Relaxed structures: P6/mmm BaAg5(11-21) on P63mc AlN(11-20)

1 cell of BaAg5(11-21) on 2 of AlN(11-20), with [2-1-1-3] along [1-101]; the film is strained by −0.4% and −1.4% in the plane and +1.1% along its normal. The learned potential PET-MAD placed the film on the substrate, for up to three pairs of terminations. DFT then relaxed up to 6 Å on each side of the interface, with the rest of the substrate held and the rest of the film rigid, and the same atoms of each slab alone.

The interface (25 Ag, 48 Al, 5 Ba and 48 N atoms), relaxed in r2SCAN+rVV10:
126
Lattice="4.9718 5.3721 0 -4.9718 5.3721 0 0 0 43.2" pbc="T T F"
N 0.623 4.478 6.659
N -1.865 6.269 6.658
N 3.107 6.269 6.658
N 0.623 9.85 6.659
Al -0.102 0.734 6.829
Al -2.587 4.64 6.826
Al 2.385 4.64 6.826
Al -0.103 6.106 6.829
Al 0.001 3.568 8.14
Al -2.484 7.176 8.141
Al 2.488 7.176 8.141
Al 0.001 8.94 8.14
N 0.591 1.79 8.178
N -1.895 3.582 8.177
N 3.077 3.582 8.177
N 0.591 7.162 8.178
N 0.577 4.468 9.733
N -1.909 6.277 9.734
N 3.063 6.277 9.734
N 0.577 9.84 9.733
Al -0.009 0.891 9.753
Al -2.494 4.482 9.752
Al 2.478 4.482 9.752
Al -0.009 6.263 9.753
N 0.582 1.79 11.286
N -1.904 3.582 11.285
Al -0.009 3.579 11.288
N 3.068 3.582 11.285
Al -2.494 7.166 11.288
N 0.582 7.162 11.286
Al 2.477 7.166 11.288
Al -0.009 8.951 11.288
Al -0.008 0.895 12.835
Al -2.494 4.477 12.835
N 0.58 4.477 12.835
Al 2.478 4.477 12.835
N -1.906 6.267 12.835
Al -0.008 6.267 12.835
N 3.066 6.267 12.835
N 0.58 9.849 12.835
N 0.58 1.791 14.385
N -1.906 3.581 14.385
Al -0.008 3.581 14.385
N 3.066 3.581 14.385
Al -2.494 7.163 14.385
N 0.58 7.163 14.385
Al 2.478 7.163 14.385
Al -0.008 8.954 14.385
Al -0.008 0.895 15.936
Al -2.494 4.477 15.936
N 0.58 4.477 15.936
Al 2.478 4.477 15.936
N -1.906 6.267 15.936
Al -0.008 6.267 15.936
N 3.066 6.267 15.936
N 0.58 9.849 15.936
N 0.58 1.791 17.487
N -1.906 3.581 17.487
Al -0.008 3.581 17.487
N 3.066 3.581 17.487
Al -2.494 7.163 17.487
N 0.58 7.163 17.487
Al 2.478 7.163 17.487
Al -0.008 8.954 17.487
Al -0.011 0.894 19.032
Al -2.492 4.471 19.046
N 0.578 4.473 19.049
Al 2.476 4.478 19.045
N -1.901 6.263 19.028
Al -0.003 6.264 19.037
N 3.064 6.269 19.043
N 0.58 9.847 19.043
N 0.582 1.786 20.574
N -1.903 3.587 20.605
Al -0.005 3.582 20.614
N 3.061 3.592 20.604
Al -2.492 7.166 20.555
N 0.582 7.159 20.582
Al 2.474 7.172 20.593
Al -0.008 8.948 20.596
Al -0.035 0.875 22.119
N -1.873 6.255 22.114
N 0.596 9.858 22.149
Al -2.478 4.48 22.184
N 0.587 4.479 22.188
Al 2.477 4.501 22.191
Al 0.023 6.275 22.16
N 3.057 6.278 22.16
Al -2.601 7.321 23.405
N 0.601 1.794 23.561
Al -0.034 8.921 23.636
Al -0.012 3.507 23.726
N -1.852 3.618 23.707
N 3.122 3.554 23.666
N 0.606 7.204 23.659
Al 2.455 7.247 23.669
Ag -4.068 6.263 25.63
Ag -2.978 3.664 25.801
Ag 1.821 3.699 25.842
Ba -0.47 6.21 25.858
Ag 2.904 6.287 26.029
Ag -0.464 9.639 26.999
Ag -2.992 5.197 28.2
Ba -0.423 2.505 28.301
Ag -2.103 7.82 28.271
Ag 1.245 7.827 28.289
Ag 2.045 5.103 28.378
Ag -0.48 5.921 29.533
Ag -2.126 4.008 30.773
Ag 1.184 4.008 30.773
Ag -2.957 6.694 30.772
Ag 2.014 6.694 30.773
Ba -0.471 9.381 30.772
Ag -0.471 2.113 32.009
Ag 2.03 2.828 33.22
Ba -0.473 5.498 33.238
Ag -3.853 5.551 33.236
Ag 2.912 5.552 33.239
Ag 2.001 8.201 33.218
Ag -0.471 9.004 34.5
Ag -2.924 4.334 35.626
Ag 1.981 4.332 35.626
Ag -2.066 7.047 35.69
Ag 1.123 7.045 35.685
Ba -0.474 1.584 35.996
Ag -0.471 4.994 36.604

The strained slab of P6/mmm BaAg5(11-21) alone (25 Ag and 5 Ba atoms), relaxed in r2SCAN+rVV10:
30
Lattice="4.9718 5.3721 0 -4.9718 5.3721 0 0 0 24" pbc="T T F"
Ba -0.494 6.248 6.475
Ag -3.902 6.362 6.673
Ag 2.915 6.362 6.675
Ag -2.968 3.621 6.819
Ag 1.983 3.62 6.82
Ag -0.492 9.784 7.929
Ba -0.491 2.468 9.145
Ag -2.981 5.16 9.171
Ag 1.998 5.16 9.171
Ag -2.05 7.811 9.159
Ag 1.068 7.811 9.158
Ag -0.491 5.857 10.383
Ag -2.145 3.996 11.637
Ag 1.165 3.996 11.637
Ag -2.976 6.682 11.636
Ag 1.995 6.683 11.638
Ba -0.49 9.369 11.637
Ag -0.49 2.101 12.873
Ag 2.011 2.816 14.084
Ag -3.872 5.539 14.101
Ba -0.492 5.486 14.103
Ag 2.893 5.54 14.103
Ag 1.982 8.189 14.083
Ag -0.49 8.992 15.364
Ag -2.943 4.322 16.49
Ag 1.962 4.321 16.491
Ag 1.104 7.033 16.549
Ag -2.084 7.035 16.555
Ba -0.493 1.573 16.86
Ag -0.489 4.982 17.468

The interface (25 Ag, 48 Al, 5 Ba and 48 N atoms), relaxed in r2SCAN+rVV10:
126
Lattice="4.9718 5.3721 0 -4.9718 5.3721 0 0 0 43.2" pbc="T T F"
N 0.623 4.478 6.869
N -1.865 6.269 6.868
N 3.107 6.269 6.868
N 0.623 9.85 6.869
Al -0.102 0.734 7.039
Al -2.587 4.64 7.036
Al 2.385 4.64 7.036
Al -0.103 6.106 7.039
N 0.591 1.79 8.388
N -1.895 3.582 8.387
Al 0.001 3.568 8.35
N 3.077 3.582 8.387
Al -2.484 7.176 8.351
N 0.591 7.162 8.388
Al 2.488 7.176 8.351
Al 0.001 8.94 8.35
N 0.577 4.468 9.943
N -1.909 6.277 9.944
N 3.063 6.277 9.944
N 0.577 9.84 9.943
Al -0.009 0.891 9.963
Al -2.494 4.482 9.962
Al 2.478 4.482 9.962
Al -0.009 6.263 9.963
N 0.582 1.79 11.496
N -1.904 3.582 11.496
Al -0.009 3.579 11.498
N 3.068 3.582 11.496
Al -2.494 7.166 11.498
N 0.582 7.162 11.496
Al 2.477 7.166 11.498
Al -0.009 8.951 11.498
Al -0.008 0.895 13.045
Al -2.494 4.477 13.045
N 0.58 4.477 13.045
Al 2.478 4.477 13.045
N -1.906 6.267 13.045
Al -0.008 6.267 13.045
N 3.066 6.267 13.045
N 0.58 9.849 13.045
N 0.58 1.791 14.595
N -1.906 3.581 14.595
Al -0.008 3.581 14.595
N 3.066 3.581 14.595
Al -2.494 7.163 14.595
N 0.58 7.163 14.595
Al 2.478 7.163 14.595
Al -0.008 8.954 14.595
Al -0.008 0.895 16.146
Al -2.494 4.477 16.146
N 0.58 4.477 16.146
Al 2.478 4.477 16.146
N -1.906 6.267 16.146
Al -0.008 6.267 16.146
N 3.066 6.267 16.146
N 0.58 9.849 16.146
N 0.58 1.791 17.697
N -1.906 3.581 17.697
Al -0.008 3.581 17.697
N 3.066 3.581 17.697
Al -2.494 7.163 17.697
N 0.58 7.163 17.697
Al 2.478 7.163 17.697
Al -0.008 8.954 17.697
Al -2.499 4.475 19.241
N -1.908 6.267 19.242
Al -0.014 0.895 19.25
N 0.578 4.477 19.254
Al 2.474 4.476 19.253
Al -0.009 6.269 19.252
N 3.062 6.266 19.254
N 0.575 9.848 19.254
N 0.569 1.787 20.806
N -1.91 3.576 20.781
Al -0.012 3.582 20.804
N 3.054 3.586 20.809
Al -2.505 7.169 20.776
N 0.577 7.163 20.809
Al 2.473 7.158 20.803
Al -0.022 8.953 20.804
Al -2.515 4.475 22.324
N -1.899 6.246 22.305
Al -0.023 0.904 22.385
N 0.588 4.49 22.369
Al 2.482 4.457 22.406
N 3.062 6.247 22.383
Al -0.008 6.267 22.377
N 0.568 9.864 22.363
N -1.906 3.556 23.798
Al -0.092 3.552 23.83
Al -2.545 7.18 23.768
Al 2.419 7.248 23.814
N 0.593 1.856 23.865
N 3.099 3.524 23.905
N 0.612 7.179 23.884
Al -0.028 8.913 23.866
Ag -2.312 5.212 25.425
Ag 0.039 0.693 25.916
Ag 0.265 6.056 25.948
Ag -0.525 3.439 26.544
Ba 2.646 3.47 26.466
Ag 0.871 8.81 26.485
Ag 2.652 6.886 27.42
Ba -2.338 5.201 28.739
Ag 0.94 5.078 28.774
Ag 4.32 5.079 28.803
Ag 0.236 7.735 28.93
Ag 0.057 2.359 28.958
Ag 2.635 3.193 30.088
Ag 0.983 1.24 31.323
Ag 0.153 3.926 31.322
Ag -0.678 6.612 31.322
Ba 2.638 6.613 31.322
Ag 0.151 9.299 31.323
Ag -2.333 4.729 32.574
Ag -0.745 2.773 33.766
Ag -4.818 5.437 33.795
Ag 0.153 5.436 33.794
Ba -2.334 8.131 33.776
Ag 1.05 8.147 33.77
Ag 2.638 6.216 35.025
Ag 0.176 1.626 36.162
Ag 0.128 6.999 36.163
Ag 1.123 4.237 36.26
Ag -0.82 9.606 36.259
Ba -2.334 4.357 36.422

The strained slab of P6/mmm BaAg5(11-21) alone (25 Ag and 5 Ba atoms), relaxed in r2SCAN+rVV10:
30
Lattice="4.9718 5.3721 0 -4.9718 5.3721 0 0 0 24" pbc="T T F"
Ag -2.465 5.569 6.524
Ba 2.506 3.662 7.065
Ag -0.807 3.574 7.45
Ag 0.065 0.919 7.528
Ag -0.023 6.291 7.529
Ag 0.848 8.946 7.451
Ag 2.507 7.017 8.632
Ba -2.464 5.124 9.82
Ag -0.006 2.407 9.932
Ag 0.941 5.043 9.87
Ag 4.074 5.043 9.869
Ag 0.051 7.78 9.934
Ag 2.509 3.123 11.136
Ag 0.854 1.237 12.365
Ag 0.023 3.923 12.364
Ag -0.807 6.609 12.364
Ba 2.509 6.61 12.364
Ag 0.022 9.296 12.365
Ag -2.462 4.725 13.616
Ag 0.025 0.061 14.837
Ag -0.874 2.77 14.808
Ba 2.509 2.756 14.818
Ag 0.024 5.433 14.836
Ag 0.921 8.144 14.812
Ag 2.509 6.213 16.067
Ag 0.047 1.623 17.204
Ag -0.001 6.996 17.206
Ag 0.994 4.234 17.302
Ag -0.949 9.603 17.301
Ba -2.463 4.353 17.464
